Relaxed structures from a DFT study of N on O's site in amorphous In-Ga-Zn oxide (In:Ga:Zn = 2:2:1)

They can include metastable forms and reference structures, such as a clean host or a free molecule. Learned potentials proposed many of the starting structures, and made any amorphous part.

A periodic cell (Ga28In28NO97Zn14, charge -1), relaxed in HSE06:
168
Lattice="12.9176 0 0 0 12.9176 0 0 0 12.9176" pbc="T T T"
O 4.881 0.768 0.054
O 7.809 7.854 0.052
Ga 8.45 11.531 0.144
Ga 9.241 3.442 0.302
O 1.311 11.334 0.402
In 9.32 6.531 0.609
In 1.131 0.54 0.701
O 3.758 3.727 0.672
In 12.281 4.171 0.678
In 4.348 5.774 0.665
Ga 1.355 6.642 0.659
O 1.915 8.406 0.793
O 7.675 0.052 0.95
O 10.712 2.319 0.959
Ga 11.494 11.067 1.032
O 11.959 12.906 1.083
O 9.712 10.697 1.2
O 0.737 2.692 1.291
O 10.262 4.782 1.328
Ga 3.855 9.263 1.306
O 7.765 2.839 1.429
O 4.836 11.087 1.434
O 4.946 7.715 1.45
Ga 6.747 7.889 1.569
O 12.76 6.07 1.716
Zn 4.198 0.113 1.762
O 2.477 5.742 1.913
Zn 1.297 9.917 1.932
O 7.622 6.338 2.165
O 10.242 7.666 2.222
In 2.403 3.61 2.263
O 2.38 0.459 2.363
Zn 9.255 9.307 2.471
O 12.41 10.318 2.466
O 7.297 9.297 2.597
In 7.615 1.114 2.733
In 6.987 4.29 2.682
O 5.099 5.057 2.756
O 2.995 9.761 2.83
In 11.41 1.217 2.87
Ga 11.735 6.956 2.993
O 5.644 0.33 3.055
In 6.123 11.023 3.054
Zn 10.092 4.492 3.221
O 9.483 0.511 3.348
O 3.288 2.515 3.93
O 11.011 2.965 3.859
In 1.616 6.302 3.914
O 1.234 4.317 4
Zn 8.075 6.777 4.041
O 0.19 7.783 3.954
O 9.96 10.378 3.967
Ga 2.048 1.083 4.075
O 6.925 2.591 4.135
O 8.424 4.772 4.167
O 11.447 5.545 4.199
O 3.408 7.202 4.244
Ga 11.849 10.665 4.165
O 0.29 1.803 4.295
Ga 4.837 6.086 4.255
Zn 5.172 1.657 4.35
O 7.503 11.704 4.428
O 11.872 12.493 4.446
Ga 9.295 12.06 4.508
Ga 12.527 3.709 4.616
O 6.252 7.18 4.675
In 3.548 9.203 4.775
O 5.091 10.527 4.804
O 9.417 7.465 5.117
O 1.694 9.851 5.398
N 1.877 0.127 5.685
O 11.793 9.73 5.724
Ga 12.877 0.493 5.807
Zn 3.43 3.396 5.77
In 8.171 3.435 5.756
O 4.533 5.001 5.756
In 9.557 9.331 5.801
Zn 10.487 6.009 5.877
In 0.372 8.28 6.075
O 4.672 1.75 6.154
In 6.404 11.185 6.248
O 1.488 6.357 6.327
O 9.611 11.69 6.27
O 12.061 4.068 6.427
Ga 6.204 7.867 6.381
O 9.466 1.98 6.468
Ga 1.658 11.29 6.495
O 7.429 9.259 6.616
O 4.437 8.332 6.725
O 6.915 0.189 6.813
O 9.305 4.837 6.967
O 11.744 7.092 7.015
Ga 10.937 2.805 7.246
O 6.575 3.515 7.166
In 3.169 0.779 7.35
O 12.168 1.398 7.256
Ga 5.534 5.039 7.333
O 6.847 6.375 7.319
O 0.031 11.805 7.264
O 2.534 2.927 7.391
Zn 11.198 10.974 7.428
Ga 6.067 1.748 7.508
In 8.94 0.234 7.649
In 3.028 7.058 7.742
In 0.159 5.383 7.799
O 10.055 9.384 7.814
O 2.941 11.543 7.752
O 1.542 8.696 7.87
O 5.661 10.802 8.193
Ga 8.333 5.681 8.298
Ga 10.814 7.727 8.549
O 4.532 5.835 8.619
O 4.833 1.023 8.704
In 8.08 9.273 8.713
O 10.667 12.375 8.833
O 7.646 1.423 8.88
O 9.073 7.241 8.867
In 3.865 10.163 8.916
O 8.129 11.401 8.874
In 12.63 0.18 9.028
O 10.423 3.054 9.007
O 1.811 0.986 9.139
Ga 1.976 2.884 9.112
O 0.308 3.693 9.188
O 1.697 6.181 9.197
In 6.31 12.511 9.243
O 11.934 6.347 9.407
In 0.62 7.972 9.549
O 7.703 4.62 9.683
Zn 8.596 2.832 9.793
O 3.739 8.308 9.811
O 11.702 8.922 9.785
Zn 5.288 7.005 10.093
O 6.685 8.479 10.079
Ga 11.801 3.123 10.211
Zn 9.546 11.523 10.171
O 2.893 3.534 10.542
O 3.823 11.644 10.535
O 0.771 11.821 10.45
Ga 2.369 12.772 10.556
O 12.08 1.381 10.774
Zn 2.12 5.265 10.914
O 9.185 9.586 10.851
O 1.39 9.038 11.107
O 6.616 12.615 11.22
Zn 11.755 5.915 11.263
Ga 6.869 4.686 11.38
Ga 10.822 8.932 11.413
O 5.999 3.042 11.595
Ga 3.033 8.378 11.606
Ga 7.55 8.986 11.601
O 11.29 4.048 11.702
O 5.603 5.948 11.75
O 8.9 2.207 11.751
Ga 0.675 10.575 11.789
O 9.705 12.237 11.903
O 2.312 1.011 11.984
In 3.952 2.45 11.997
O 2.969 6.604 12.131
O 10.711 7.277 12.13
O 0.591 5.536 12.221
In 10.7 1.032 12.278
In 5.158 11.503 12.264
In 6.951 1.382 12.382
O 4.141 9.555 12.413
O 11.868 10.159 12.364
O 8.31 4.9 12.51
O 7.05 10.437 12.586
